Relaxed structures from a DFT study of InMe3 adsorbed on Ir(111), with a quarter layer of O in fcc hollows (2×2)

They can include metastable forms and reference structures, such as a clean host or a free molecule. Learned potentials proposed many of the starting structures, and made any amorphous part.

A slab (C3H9InIr64O4), relaxed in r2SCAN+rVV10 with the first 32 atoms held:
81
Lattice="10.8437 0 0 -5.4218 9.3909 0 0 0 29" pbc="T T F"
Ir 0 1.565 5
Ir 2.711 1.565 5
Ir 5.422 1.565 5
Ir 8.133 1.565 5
Ir -1.355 3.913 5
Ir 1.355 3.913 5
Ir 4.066 3.913 5
Ir 6.777 3.913 5
Ir -2.711 6.261 5
Ir 0 6.261 5
Ir 2.711 6.261 5
Ir 5.422 6.261 5
Ir -4.066 8.608 5
Ir -1.355 8.608 5
Ir 1.355 8.608 5
Ir 4.066 8.608 5
Ir 1.355 0.783 7.213
Ir 4.066 0.783 7.213
Ir 6.777 0.783 7.213
Ir 9.488 0.783 7.213
Ir 0 3.13 7.213
Ir 2.711 3.13 7.213
Ir 5.422 3.13 7.213
Ir 8.133 3.13 7.213
Ir -1.355 5.478 7.213
Ir 1.355 5.478 7.213
Ir 4.066 5.478 7.213
Ir 6.777 5.478 7.213
Ir -2.711 7.826 7.213
Ir 0 7.826 7.213
Ir 2.711 7.826 7.213
Ir 5.422 7.826 7.213
Ir -1.353 2.346 9.384
Ir 4.074 2.346 9.386
Ir 6.782 2.34 9.404
Ir 1.36 2.352 9.418
Ir -2.705 4.691 9.38
Ir -0.001 4.692 9.38
Ir 2.718 4.693 9.376
Ir 5.423 4.691 9.385
Ir -4.063 7.044 9.383
Ir -1.343 7.04 9.411
Ir 4.061 7.041 9.411
Ir 1.358 7.056 9.395
Ir -5.418 9.386 9.379
Ir -2.707 9.386 9.385
Ir 0.012 9.386 9.397
Ir 2.704 9.384 9.402
Ir 0.046 1.584 11.638
Ir 2.661 1.588 11.642
Ir 5.471 1.604 11.63
Ir 8.084 1.602 11.626
Ir 1.355 3.848 11.607
Ir -1.347 3.913 11.564
Ir 4.06 3.915 11.56
Ir 6.778 3.857 11.634
Ir -2.668 6.286 11.633
Ir -0.057 6.283 11.586
Ir 2.769 6.283 11.587
Ir 5.379 6.288 11.637
Ir -4.066 8.607 11.561
Ir -1.369 8.551 11.626
Ir 4.081 8.559 11.624
Ir 1.359 8.597 11.681
O 4.068 0.779 12.858
O 9.484 0.782 12.865
O 1.353 5.492 12.924
O 6.778 5.478 12.863
C 1.351 8.593 13.785
H 0.425 8.131 14.147
H 2.252 8.076 14.144
H 6.811 0.217 14.186
H -1.173 6.153 14.642
H 4.037 6.369 14.767
H 3.818 4.629 15.001
In 1.434 5.816 15.043
C 3.525 5.615 15.366
C -0.634 5.823 15.531
H -0.951 4.811 15.785
H 3.793 5.718 16.416
H -0.842 6.49 16.365

A slab (C3H9InIr64O4), relaxed in r2SCAN+rVV10 with the first 32 atoms held:
81
Lattice="10.8437 0 0 -5.4218 9.3909 0 0 0 29" pbc="T T F"
Ir 0 1.565 5
Ir 2.711 1.565 5
Ir 5.422 1.565 5
Ir 8.133 1.565 5
Ir -1.355 3.913 5
Ir 1.355 3.913 5
Ir 4.066 3.913 5
Ir 6.777 3.913 5
Ir -2.711 6.261 5
Ir 0 6.261 5
Ir 2.711 6.261 5
Ir 5.422 6.261 5
Ir -4.066 8.608 5
Ir -1.355 8.608 5
Ir 1.355 8.608 5
Ir 4.066 8.608 5
Ir 1.355 0.783 7.213
Ir 4.066 0.783 7.213
Ir 6.777 0.783 7.213
Ir 9.488 0.783 7.213
Ir 0 3.13 7.213
Ir 2.711 3.13 7.213
Ir 5.422 3.13 7.213
Ir 8.133 3.13 7.213
Ir -1.355 5.478 7.213
Ir 1.355 5.478 7.213
Ir 4.066 5.478 7.213
Ir 6.777 5.478 7.213
Ir -2.711 7.826 7.213
Ir 0 7.826 7.213
Ir 2.711 7.826 7.213
Ir 5.422 7.826 7.213
Ir 1.359 2.345 9.395
Ir 4.071 2.349 9.38
Ir 6.782 2.345 9.395
Ir -1.351 2.351 9.385
Ir -2.703 4.691 9.381
Ir 0.001 4.691 9.384
Ir 2.719 4.69 9.377
Ir 5.422 4.691 9.38
Ir -4.063 7.044 9.384
Ir -1.353 7.042 9.399
Ir 1.359 7.044 9.383
Ir 4.07 7.041 9.395
Ir -5.412 9.385 9.381
Ir -2.71 9.387 9.385
Ir 0.008 9.386 9.381
Ir 2.71 9.386 9.385
Ir 0.061 1.6 11.632
Ir 2.646 1.605 11.632
Ir 5.483 1.603 11.63
Ir 8.068 1.603 11.634
Ir 1.359 3.842 11.629
Ir 6.775 3.842 11.63
Ir -1.353 3.908 11.568
Ir 4.068 3.912 11.555
Ir -2.654 6.291 11.633
Ir -0.061 6.296 11.634
Ir 2.773 6.293 11.629
Ir 5.353 6.296 11.631
Ir -1.356 8.543 11.636
Ir 4.066 8.538 11.631
Ir -4.069 8.609 11.568
Ir 1.36 8.609 11.568
O 4.066 0.805 12.826
O 9.487 0.783 12.827
O 1.371 5.468 12.826
O 6.757 5.471 12.826
H -0.66 4.368 14.183
H -4.014 7.723 14.185
H 1.338 7.703 14.226
In -1.344 7.037 14.421
H -2.418 4.501 14.545
H -3.042 9.21 14.483
H 0.366 9.192 14.503
C -1.421 4.868 14.791
C -3.206 8.172 14.771
C 0.518 8.152 14.795
H -1.207 4.655 15.842
H -3.48 8.125 15.828
H 0.774 8.11 15.857

A slab (C3H9InIr64O4), relaxed in r2SCAN+rVV10 with the first 32 atoms held:
81
Lattice="10.8437 0 0 -5.4218 9.3909 0 0 0 29" pbc="T T F"
Ir 0 1.565 5
Ir 2.711 1.565 5
Ir 5.422 1.565 5
Ir 8.133 1.565 5
Ir -1.355 3.913 5
Ir 1.355 3.913 5
Ir 4.066 3.913 5
Ir 6.777 3.913 5
Ir -2.711 6.261 5
Ir 0 6.261 5
Ir 2.711 6.261 5
Ir 5.422 6.261 5
Ir -4.066 8.608 5
Ir -1.355 8.608 5
Ir 1.355 8.608 5
Ir 4.066 8.608 5
Ir 1.355 0.783 7.213
Ir 4.066 0.783 7.213
Ir 6.777 0.783 7.213
Ir 9.488 0.783 7.213
Ir 0 3.13 7.213
Ir 2.711 3.13 7.213
Ir 5.422 3.13 7.213
Ir 8.133 3.13 7.213
Ir -1.355 5.478 7.213
Ir 1.355 5.478 7.213
Ir 4.066 5.478 7.213
Ir 6.777 5.478 7.213
Ir -2.711 7.826 7.213
Ir 0 7.826 7.213
Ir 2.711 7.826 7.213
Ir 5.422 7.826 7.213
Ir -1.353 2.346 9.384
Ir 4.074 2.346 9.386
Ir 6.782 2.34 9.404
Ir 1.36 2.352 9.417
Ir -2.705 4.691 9.38
Ir -0.001 4.692 9.38
Ir 2.718 4.694 9.376
Ir 5.423 4.691 9.385
Ir -4.063 7.044 9.383
Ir -1.343 7.04 9.41
Ir 4.061 7.041 9.411
Ir 1.358 7.056 9.395
Ir -5.418 9.386 9.379
Ir -2.707 9.386 9.385
Ir 0.012 9.386 9.397
Ir 2.704 9.384 9.403
Ir 0.046 1.584 11.638
Ir 2.661 1.589 11.642
Ir 5.471 1.604 11.63
Ir 8.084 1.602 11.626
Ir 1.355 3.848 11.607
Ir -1.347 3.914 11.564
Ir 4.06 3.915 11.56
Ir 6.778 3.857 11.634
Ir -2.668 6.286 11.632
Ir -0.058 6.284 11.586
Ir 2.77 6.283 11.587
Ir 5.379 6.288 11.637
Ir -4.066 8.607 11.561
Ir -1.369 8.551 11.626
Ir 4.08 8.56 11.624
Ir 1.358 8.596 11.681
O 4.068 0.779 12.858
O 9.484 0.782 12.865
O 1.354 5.493 12.922
O 6.778 5.478 12.863
C 1.35 8.593 13.786
H 0.425 8.128 14.147
H 2.252 8.079 14.146
H 6.804 0.218 14.186
H -1.212 6.299 14.681
H 3.981 6.36 14.761
In 1.382 5.804 15.042
H 3.777 4.64 15.126
H -1.028 4.708 15.441
C 3.469 5.648 15.41
C -0.699 5.748 15.47
H -0.927 6.179 16.443
H 3.722 5.835 16.451

A slab (C3H9InIr64O4), relaxed in r2SCAN+rVV10 with the first 32 atoms held:
81
Lattice="10.8437 0 0 -5.4218 9.3909 0 0 0 29" pbc="T T F"
Ir 0 1.565 5
Ir 2.711 1.565 5
Ir 5.422 1.565 5
Ir 8.133 1.565 5
Ir -1.355 3.913 5
Ir 1.355 3.913 5
Ir 4.066 3.913 5
Ir 6.777 3.913 5
Ir -2.711 6.261 5
Ir 0 6.261 5
Ir 2.711 6.261 5
Ir 5.422 6.261 5
Ir -4.066 8.608 5
Ir -1.355 8.608 5
Ir 1.355 8.608 5
Ir 4.066 8.608 5
Ir 1.355 0.783 7.213
Ir 4.066 0.783 7.213
Ir 6.777 0.783 7.213
Ir 9.488 0.783 7.213
Ir 0 3.13 7.213
Ir 2.711 3.13 7.213
Ir 5.422 3.13 7.213
Ir 8.133 3.13 7.213
Ir -1.355 5.478 7.213
Ir 1.355 5.478 7.213
Ir 4.066 5.478 7.213
Ir 6.777 5.478 7.213
Ir -2.711 7.826 7.213
Ir 0 7.826 7.213
Ir 2.711 7.826 7.213
Ir 5.422 7.826 7.213
Ir 5.426 0.001 9.38
Ir -1.353 2.348 9.384
Ir 6.776 2.348 9.405
Ir 1.363 2.352 9.409
Ir 4.071 2.357 9.404
Ir -2.709 4.691 9.38
Ir 0.002 4.69 9.381
Ir 2.724 4.688 9.391
Ir 5.416 4.687 9.403
Ir -4.063 7.043 9.383
Ir -1.345 7.037 9.416
Ir 1.361 7.045 9.381
Ir 4.066 7.034 9.41
Ir -5.415 9.386 9.378
Ir -2.709 9.388 9.383
Ir 2.711 9.389 9.384
Ir 0.043 1.585 11.631
Ir 2.658 1.581 11.624
Ir 5.474 1.587 11.627
Ir 8.081 1.595 11.637
Ir 1.343 3.845 11.589
Ir -1.349 3.916 11.56
Ir 6.785 3.857 11.627
Ir -2.667 6.289 11.638
Ir -0.056 6.293 11.606
Ir 2.763 6.306 11.589
Ir 5.381 6.298 11.625
Ir -4.066 8.608 11.563
Ir -1.358 8.556 11.638
Ir 1.355 8.602 11.56
Ir 4.07 8.561 11.632
Ir 4.058 3.917 11.68
O 4.062 0.784 12.862
O 9.488 0.783 12.864
O 1.368 5.469 12.917
O 6.774 5.48 12.862
C 4.04 3.928 13.785
H 3.175 3.356 14.143
H 4.039 4.966 14.142
H 4.934 3.45 14.191
H 0.776 2.768 14.667
H 3.306 7.306 14.717
In 1.604 5.28 15.04
H -0.576 3.753 15.241
C 0.477 3.516 15.401
H 1.785 7.926 15.379
C 2.536 7.14 15.471
H 0.619 3.135 16.41
H 2.971 7.161 16.469

A slab (C3H9InIr64O4), relaxed in r2SCAN+rVV10 with the first 32 atoms held:
81
Lattice="10.8437 0 0 -5.4218 9.3909 0 0 0 29" pbc="T T F"
Ir 0 1.565 5
Ir 2.711 1.565 5
Ir 5.422 1.565 5
Ir 8.133 1.565 5
Ir -1.355 3.913 5
Ir 1.355 3.913 5
Ir 4.066 3.913 5
Ir 6.777 3.913 5
Ir -2.711 6.261 5
Ir 0 6.261 5
Ir 2.711 6.261 5
Ir 5.422 6.261 5
Ir -4.066 8.608 5
Ir -1.355 8.608 5
Ir 1.355 8.608 5
Ir 4.066 8.608 5
Ir 1.355 0.783 7.213
Ir 4.066 0.783 7.213
Ir 6.777 0.783 7.213
Ir 9.488 0.783 7.213
Ir 0 3.13 7.213
Ir 2.711 3.13 7.213
Ir 5.422 3.13 7.213
Ir 8.133 3.13 7.213
Ir -1.355 5.478 7.213
Ir 1.355 5.478 7.213
Ir 4.066 5.478 7.213
Ir 6.777 5.478 7.213
Ir -2.711 7.826 7.213
Ir 0 7.826 7.213
Ir 2.711 7.826 7.213
Ir 5.422 7.826 7.213
Ir -1.349 2.348 9.38
Ir 1.364 2.343 9.398
Ir 4.07 2.358 9.401
Ir 6.777 2.35 9.401
Ir -2.708 4.694 9.375
Ir 0.003 4.69 9.38
Ir 2.726 4.691 9.398
Ir 5.412 4.691 9.403
Ir -1.357 7.042 9.401
Ir 1.362 7.043 9.383
Ir 4.073 7.039 9.44
Ir -4.067 7.053 9.403
Ir -5.41 9.38 9.399
Ir -2.718 9.383 9.401
Ir 0.007 9.387 9.381
Ir 2.715 9.385 9.383
Ir -1.355 3.913 11.549
Ir 0.047 1.605 11.621
Ir 2.654 1.598 11.604
Ir 5.487 1.588 11.617
Ir 8.085 1.601 11.632
Ir 1.344 3.852 11.621
Ir 6.788 3.857 11.622
Ir -2.657 6.28 11.622
Ir -0.055 6.284 11.632
Ir 2.714 6.271 11.636
Ir 5.41 6.267 11.632
Ir -1.343 8.54 11.617
Ir 1.345 8.615 11.562
Ir 4.059 8.601 11.637
Ir 4.069 3.892 11.687
Ir -4.047 8.616 11.687
O 4.072 0.779 12.835
O 9.494 0.861 12.883
O 1.291 5.434 12.883
O 6.835 5.445 12.887
C 4.057 3.818 13.793
In 4.033 7.063 13.848
C -3.99 8.665 13.793
H 4.058 2.779 14.125
H -3.086 9.178 14.125
H 3.155 4.3 14.183
H 4.956 4.303 14.186
H -3.966 7.644 14.187
H -4.854 9.211 14.181
C 4.05 7.05 15.974
H 4.888 6.439 16.303
H 3.113 6.627 16.331
H 4.166 8.071 16.332

A slab (C3H9InIr64O4), relaxed in r2SCAN+rVV10 with the first 32 atoms held:
81
Lattice="10.8437 0 0 -5.4218 9.3909 0 0 0 29" pbc="T T F"
Ir 0 1.565 5
Ir 2.711 1.565 5
Ir 5.422 1.565 5
Ir 8.133 1.565 5
Ir -1.355 3.913 5
Ir 1.355 3.913 5
Ir 4.066 3.913 5
Ir 6.777 3.913 5
Ir -2.711 6.261 5
Ir 0 6.261 5
Ir 2.711 6.261 5
Ir 5.422 6.261 5
Ir -4.066 8.608 5
Ir -1.355 8.608 5
Ir 1.355 8.608 5
Ir 4.066 8.608 5
Ir 1.355 0.783 7.213
Ir 4.066 0.783 7.213
Ir 6.777 0.783 7.213
Ir 9.488 0.783 7.213
Ir 0 3.13 7.213
Ir 2.711 3.13 7.213
Ir 5.422 3.13 7.213
Ir 8.133 3.13 7.213
Ir -1.355 5.478 7.213
Ir 1.355 5.478 7.213
Ir 4.066 5.478 7.213
Ir 6.777 5.478 7.213
Ir -2.711 7.826 7.213
Ir 0 7.826 7.213
Ir 2.711 7.826 7.213
Ir 5.422 7.826 7.213
Ir 4.071 2.349 9.386
Ir 6.786 2.347 9.404
Ir -1.353 2.357 9.403
Ir 1.355 2.354 9.412
Ir -2.701 4.688 9.397
Ir -0.009 4.687 9.396
Ir 2.716 4.691 9.376
Ir 5.427 4.69 9.386
Ir -4.06 7.042 9.385
Ir -1.346 7.034 9.41
Ir 1.358 7.046 9.379
Ir 4.065 7.037 9.417
Ir -5.416 9.39 9.379
Ir -2.71 9.388 9.383
Ir 0.007 9.389 9.38
Ir 2.713 9.39 9.384
Ir 0.049 1.577 11.625
Ir 2.665 1.589 11.639
Ir 5.47 1.592 11.635
Ir 8.077 1.589 11.626
Ir 1.365 3.851 11.589
Ir 4.061 3.918 11.56
Ir 6.768 3.851 11.629
Ir -2.668 6.302 11.626
Ir -0.047 6.299 11.584
Ir 2.766 6.294 11.607
Ir 5.376 6.292 11.642
Ir -4.066 8.609 11.561
Ir -1.356 8.559 11.631
Ir 1.359 8.601 11.564
Ir 4.073 8.56 11.638
Ir -1.344 3.917 11.681
O 4.067 0.781 12.863
O 9.486 0.786 12.865
O 1.343 5.472 12.925
O 6.781 5.479 12.857
C -1.347 3.926 13.785
H -0.46 3.393 14.148
H -1.394 4.965 14.141
H 8.621 3.413 14.186
H 2.1 3.037 14.665
H -0.842 7.359 14.773
H 0.772 8.072 14.897
In 0.987 5.421 15.04
C 0.097 7.329 15.327
C 2.02 3.641 15.571
H 3.019 3.886 15.93
H 1.481 3.091 16.341
H -0.077 7.549 16.379

A slab (C3H9InIr64O4), relaxed in r2SCAN+rVV10 with the first 32 atoms held:
81
Lattice="10.8437 0 0 -5.4218 9.3909 0 0 0 29" pbc="T T F"
Ir 0 1.565 5
Ir 2.711 1.565 5
Ir 5.422 1.565 5
Ir 8.133 1.565 5
Ir -1.355 3.913 5
Ir 1.355 3.913 5
Ir 4.066 3.913 5
Ir 6.777 3.913 5
Ir -2.711 6.261 5
Ir 0 6.261 5
Ir 2.711 6.261 5
Ir 5.422 6.261 5
Ir -4.066 8.608 5
Ir -1.355 8.608 5
Ir 1.355 8.608 5
Ir 4.066 8.608 5
Ir 1.355 0.783 7.213
Ir 4.066 0.783 7.213
Ir 6.777 0.783 7.213
Ir 9.488 0.783 7.213
Ir 0 3.13 7.213
Ir 2.711 3.13 7.213
Ir 5.422 3.13 7.213
Ir 8.133 3.13 7.213
Ir -1.355 5.478 7.213
Ir 1.355 5.478 7.213
Ir 4.066 5.478 7.213
Ir 6.777 5.478 7.213
Ir -2.711 7.826 7.213
Ir 0 7.826 7.213
Ir 2.711 7.826 7.213
Ir 5.422 7.826 7.213
Ir 5.426 0.001 9.381
Ir -1.353 2.348 9.385
Ir 6.776 2.348 9.405
Ir 1.363 2.352 9.41
Ir 4.071 2.357 9.404
Ir -2.709 4.691 9.38
Ir 0.002 4.69 9.381
Ir 2.724 4.688 9.391
Ir 5.416 4.687 9.403
Ir -4.063 7.043 9.383
Ir -1.345 7.037 9.416
Ir 1.361 7.045 9.381
Ir 4.066 7.034 9.409
Ir -5.415 9.387 9.379
Ir -2.709 9.388 9.383
Ir 2.711 9.389 9.384
Ir 0.043 1.585 11.633
Ir 2.658 1.581 11.625
Ir 5.474 1.587 11.628
Ir 8.081 1.595 11.638
Ir 1.343 3.845 11.59
Ir -1.349 3.916 11.561
Ir 6.785 3.857 11.627
Ir -2.667 6.289 11.639
Ir -0.055 6.293 11.606
Ir 2.763 6.306 11.589
Ir 5.381 6.298 11.625
Ir -4.066 8.608 11.564
Ir -1.358 8.556 11.639
Ir 1.356 8.601 11.561
Ir 4.071 8.561 11.632
Ir 4.058 3.918 11.679
O 4.062 0.784 12.863
O 9.488 0.782 12.865
O 1.369 5.469 12.917
O 6.774 5.481 12.862
C 4.039 3.931 13.785
H 3.165 3.374 14.143
H 4.052 4.971 14.139
H 4.927 3.443 14.192
H 0.766 2.844 14.684
H 3.381 7.334 14.727
In 1.631 5.34 15.041
H 1.804 7.998 15.18
H -0.526 3.804 15.423
C 2.539 7.225 15.411
C 0.538 3.569 15.466
H 0.785 3.162 16.445
H 2.872 7.329 16.442

A slab (C3H9InIr64O4), relaxed in r2SCAN+rVV10 with the first 32 atoms held:
81
Lattice="10.8437 0 0 -5.4218 9.3909 0 0 0 29" pbc="T T F"
Ir 0 1.565 5
Ir 2.711 1.565 5
Ir 5.422 1.565 5
Ir 8.133 1.565 5
Ir -1.355 3.913 5
Ir 1.355 3.913 5
Ir 4.066 3.913 5
Ir 6.777 3.913 5
Ir -2.711 6.261 5
Ir 0 6.261 5
Ir 2.711 6.261 5
Ir 5.422 6.261 5
Ir -4.066 8.608 5
Ir -1.355 8.608 5
Ir 1.355 8.608 5
Ir 4.066 8.608 5
Ir 1.355 0.783 7.213
Ir 4.066 0.783 7.213
Ir 6.777 0.783 7.213
Ir 9.488 0.783 7.213
Ir 0 3.13 7.213
Ir 2.711 3.13 7.213
Ir 5.422 3.13 7.213
Ir 8.133 3.13 7.213
Ir -1.355 5.478 7.213
Ir 1.355 5.478 7.213
Ir 4.066 5.478 7.213
Ir 6.777 5.478 7.213
Ir -2.711 7.826 7.213
Ir 0 7.826 7.213
Ir 2.711 7.826 7.213
Ir 5.422 7.826 7.213
Ir 0.004 0.001 9.381
Ir 1.355 2.348 9.405
Ir 4.069 2.348 9.385
Ir -1.351 2.357 9.404
Ir 6.785 2.353 9.411
Ir -2.698 4.688 9.391
Ir -0.006 4.687 9.403
Ir 2.713 4.691 9.381
Ir 5.424 4.69 9.381
Ir -4.061 7.045 9.381
Ir -1.355 7.034 9.409
Ir 1.359 7.043 9.383
Ir 4.077 7.037 9.416
Ir -2.71 9.389 9.384
Ir 0.007 9.387 9.379
Ir 2.713 9.388 9.383
Ir 0.053 1.587 11.628
Ir 2.66 1.595 11.638
Ir 5.465 1.585 11.633
Ir 8.08 1.582 11.625
Ir 6.765 3.845 11.591
Ir 1.364 3.857 11.627
Ir 4.073 3.916 11.561
Ir -2.659 6.306 11.588
Ir -0.041 6.299 11.625
Ir 2.755 6.289 11.639
Ir 5.367 6.293 11.606
Ir -4.066 8.602 11.561
Ir -1.351 8.561 11.632
Ir 1.356 8.608 11.564
Ir 4.064 8.556 11.639
Ir -1.363 3.918 11.679
O 4.066 0.782 12.865
O 9.485 0.784 12.863
O 1.352 5.481 12.862
O 6.79 5.469 12.919
C -1.382 3.933 13.784
H 8.596 3.367 14.144
H -1.38 4.975 14.135
H -0.486 3.461 14.191
H 6.079 2.988 14.655
H -1.939 7.379 14.801
H -3.567 8.063 14.896
In 7.102 5.412 15.04
C -2.886 7.334 15.34
C 6.085 3.617 15.548
H 5.058 3.847 15.83
H 6.582 3.1 16.367
H -2.733 7.559 16.393

The free adsorbate (C3H9In), relaxed in r2SCAN+rVV10:
13
C3H9In
In -0.006 0.013 -0.012
C 1.899 1.05 0.011
H 1.822 2.034 -0.451
H 2.669 0.473 -0.499
H 2.219 1.19 1.046
C -1.871 1.118 -0.051
H -1.71 2.19 -0.15
H -2.428 0.933 0.87
H -2.492 0.775 -0.881
C -0.034 -2.156 0.026
H 0.467 -2.548 -0.861
H 0.512 -2.523 0.897
H -1.049 -2.55 0.056

A slab (C3H9InIr64O4), relaxed in rev-vdW-DF2 with the first 32 atoms held:
81
Lattice="10.9141 0 0 -5.4571 9.4519 0 0 0 29.1885" pbc="T T F"
Ir 0 1.575 5.033
Ir 2.729 1.575 5.033
Ir 5.457 1.575 5.033
Ir 8.186 1.575 5.033
Ir -1.364 3.938 5.033
Ir 1.364 3.938 5.033
Ir 4.092 3.938 5.033
Ir 6.821 3.938 5.033
Ir -2.729 6.302 5.033
Ir 0 6.302 5.033
Ir 2.729 6.302 5.033
Ir 5.457 6.302 5.033
Ir -4.092 8.664 5.033
Ir -1.364 8.664 5.033
Ir 1.364 8.664 5.033
Ir 4.092 8.664 5.033
Ir 1.364 0.788 7.26
Ir 4.092 0.788 7.26
Ir 6.821 0.788 7.26
Ir 9.55 0.788 7.26
Ir 0 3.15 7.26
Ir 2.729 3.15 7.26
Ir 5.457 3.15 7.26
Ir 8.186 3.15 7.26
Ir -1.364 5.514 7.26
Ir 1.364 5.514 7.26
Ir 4.092 5.514 7.26
Ir 6.821 5.514 7.26
Ir -2.729 7.877 7.26
Ir 0 7.877 7.26
Ir 2.729 7.877 7.26
Ir 5.457 7.877 7.26
Ir -1.361 2.366 9.447
Ir 4.096 2.365 9.442
Ir -2.722 4.722 9.441
Ir 0.001 4.723 9.445
Ir 2.735 4.722 9.439
Ir 5.457 4.723 9.442
Ir -4.089 7.089 9.446
Ir 1.367 7.09 9.446
Ir -5.449 9.447 9.443
Ir -2.728 9.449 9.445
Ir 0.006 9.449 9.442
Ir 2.727 9.447 9.448
Ir 1.367 2.361 9.463
Ir 6.826 2.361 9.462
Ir -1.362 7.088 9.466
Ir 4.096 7.088 9.462
Ir -1.362 3.934 11.643
Ir 4.094 3.938 11.63
Ir -4.096 8.664 11.645
Ir 1.367 8.668 11.648
Ir 0.056 1.607 11.704
Ir 2.67 1.612 11.706
Ir 5.514 1.614 11.702
Ir 8.127 1.612 11.707
Ir 1.367 3.872 11.703
Ir 6.82 3.876 11.702
Ir -2.676 6.327 11.705
Ir -0.054 6.334 11.709
Ir 2.784 6.332 11.703
Ir 5.394 6.333 11.706
Ir -1.368 8.604 11.705
Ir 4.092 8.6 11.704
O 4.097 0.811 12.92
O 9.549 0.788 12.924
O 1.382 5.5 12.923
O 6.801 5.508 12.923
H -3.838 8.228 14.033
H 0.902 8.686 13.989
H -1.024 4.382 14.122
In -1.333 7.118 14.499
C -1.525 4.95 14.93
C 0.643 8.059 14.873
C -3.14 8.353 14.888
H -2.589 4.684 14.971
H 1.404 7.281 15.003
H -2.851 9.407 14.978
H -3.648 8.004 15.798
H 0.602 8.719 15.751
H -1.027 4.714 15.881

A slab (C3H9InIr64O4), relaxed in vdW-DF2 with the first 32 atoms held:
81
Lattice="11.2731 0 0 -5.6365 9.7628 0 0 0 30.1484" pbc="T T F"
Ir 0 1.627 5.198
Ir 2.818 1.627 5.198
Ir 5.637 1.627 5.198
Ir 8.455 1.627 5.198
Ir -1.409 4.068 5.198
Ir 1.409 4.068 5.198
Ir 4.227 4.068 5.198
Ir 7.045 4.068 5.198
Ir -2.818 6.509 5.198
Ir 0 6.509 5.198
Ir 2.818 6.509 5.198
Ir 5.637 6.509 5.198
Ir -4.227 8.949 5.198
Ir -1.409 8.949 5.198
Ir 1.409 8.949 5.198
Ir 4.227 8.949 5.198
Ir 1.409 0.814 7.499
Ir 4.227 0.814 7.499
Ir 7.045 0.814 7.499
Ir 9.864 0.814 7.499
Ir 0 3.254 7.499
Ir 2.818 3.254 7.499
Ir 5.637 3.254 7.499
Ir 8.455 3.254 7.499
Ir -1.409 5.695 7.499
Ir 1.409 5.695 7.499
Ir 4.227 5.695 7.499
Ir 7.045 5.695 7.499
Ir -2.818 8.136 7.499
Ir 0 8.136 7.499
Ir 2.818 8.136 7.499
Ir 5.637 8.136 7.499
Ir -1.407 2.442 9.747
Ir 4.229 2.442 9.745
Ir -2.811 4.877 9.741
Ir 0.001 4.879 9.746
Ir 2.826 4.877 9.74
Ir 5.637 4.879 9.745
Ir -4.225 7.322 9.746
Ir 1.411 7.323 9.746
Ir -5.629 9.758 9.741
Ir -2.818 9.761 9.746
Ir 0.007 9.759 9.741
Ir 2.818 9.76 9.747
Ir 1.409 2.44 9.77
Ir 7.046 2.441 9.77
Ir -1.409 7.322 9.769
Ir 4.228 7.322 9.769
Ir -1.406 4.064 12.007
Ir 4.229 4.067 12.004
Ir -4.228 8.949 12.007
Ir 1.413 8.951 12.007
Ir 0.097 1.683 12.112
Ir 2.718 1.687 12.113
Ir 5.729 1.684 12.111
Ir 8.35 1.689 12.114
Ir 1.41 3.96 12.111
Ir 7.044 3.962 12.11
Ir -2.726 6.561 12.108
Ir -0.101 6.568 12.112
Ir 2.91 6.562 12.111
Ir 5.533 6.566 12.113
Ir -1.411 8.843 12.109
Ir 4.226 8.838 12.112
O 4.227 0.82 13.246
O 9.861 0.815 13.237
O 1.411 5.692 13.247
O 7.038 5.695 13.247
H -0.814 4.608 15.025
H -4.02 8.165 15.016
H 0.666 9.177 15.015
H -2.576 4.78 15.318
H 1.408 7.573 15.329
H -3 9.612 15.318
In -1.384 7.317 15.473
C -1.58 5.079 15.643
C 0.645 8.284 15.643
C -3.234 8.598 15.638
H -1.429 4.787 16.684
H -3.565 8.604 16.679
H 0.814 8.574 16.682

A slab (C3H9InIr64O4), relaxed in rev-vdW-DF2 with the first 32 atoms held:
81
Lattice="10.9141 0 0 -5.4571 9.4519 0 0 0 29.1885" pbc="T T F"
Ir 0 1.575 5.033
Ir 2.729 1.575 5.033
Ir 5.457 1.575 5.033
Ir 8.186 1.575 5.033
Ir -1.364 3.938 5.033
Ir 1.364 3.938 5.033
Ir 4.092 3.938 5.033
Ir 6.821 3.938 5.033
Ir -2.729 6.302 5.033
Ir 0 6.302 5.033
Ir 2.729 6.302 5.033
Ir 5.457 6.302 5.033
Ir -4.092 8.664 5.033
Ir -1.364 8.664 5.033
Ir 1.364 8.664 5.033
Ir 4.092 8.664 5.033
Ir 1.364 0.788 7.26
Ir 4.092 0.788 7.26
Ir 6.821 0.788 7.26
Ir 9.55 0.788 7.26
Ir 0 3.15 7.26
Ir 2.729 3.15 7.26
Ir 5.457 3.15 7.26
Ir 8.186 3.15 7.26
Ir -1.364 5.514 7.26
Ir 1.364 5.514 7.26
Ir 4.092 5.514 7.26
Ir 6.821 5.514 7.26
Ir -2.729 7.877 7.26
Ir 0 7.877 7.26
Ir 2.729 7.877 7.26
Ir 5.457 7.877 7.26
Ir -1.359 2.363 9.441
Ir -2.728 4.726 9.437
Ir 0.003 4.722 9.441
Ir 1.37 7.088 9.445
Ir 0.006 9.449 9.441
Ir 2.732 9.447 9.445
Ir 1.372 2.359 9.463
Ir 4.095 2.374 9.461
Ir 6.821 2.366 9.468
Ir 2.743 4.721 9.46
Ir 5.446 4.723 9.466
Ir -4.096 7.1 9.466
Ir -1.367 7.088 9.468
Ir 4.098 7.086 9.505
Ir -5.446 9.442 9.46
Ir -2.737 9.444 9.461
Ir -1.365 3.939 11.623
Ir 1.354 8.671 11.636
Ir 0.044 1.615 11.692
Ir 2.678 1.605 11.675
Ir 5.517 1.594 11.689
Ir 8.139 1.61 11.705
Ir 1.352 3.88 11.692
Ir 6.831 3.886 11.694
Ir -2.678 6.319 11.695
Ir -0.053 6.324 11.705
Ir 2.726 6.308 11.707
Ir 5.445 6.309 11.709
Ir -1.351 8.603 11.688
Ir 4.086 8.663 11.707
Ir 4.095 3.916 11.762
Ir -4.073 8.674 11.761
O 4.099 0.784 12.931
O 9.556 0.87 12.973
O 1.296 5.468 12.973
O 6.878 5.481 12.976
C 4.085 3.834 13.879
In 4.018 7.133 13.941
C -4.009 8.724 13.879
H 4.11 2.786 14.209
H -3.089 9.226 14.209
H 3.165 4.297 14.271
H 4.979 4.341 14.276
H -4.002 7.696 14.275
H -4.87 9.289 14.27
C 4.015 7.141 16.087
H 3.139 6.583 16.437
H 4.937 6.657 16.427
H 3.975 8.18 16.43
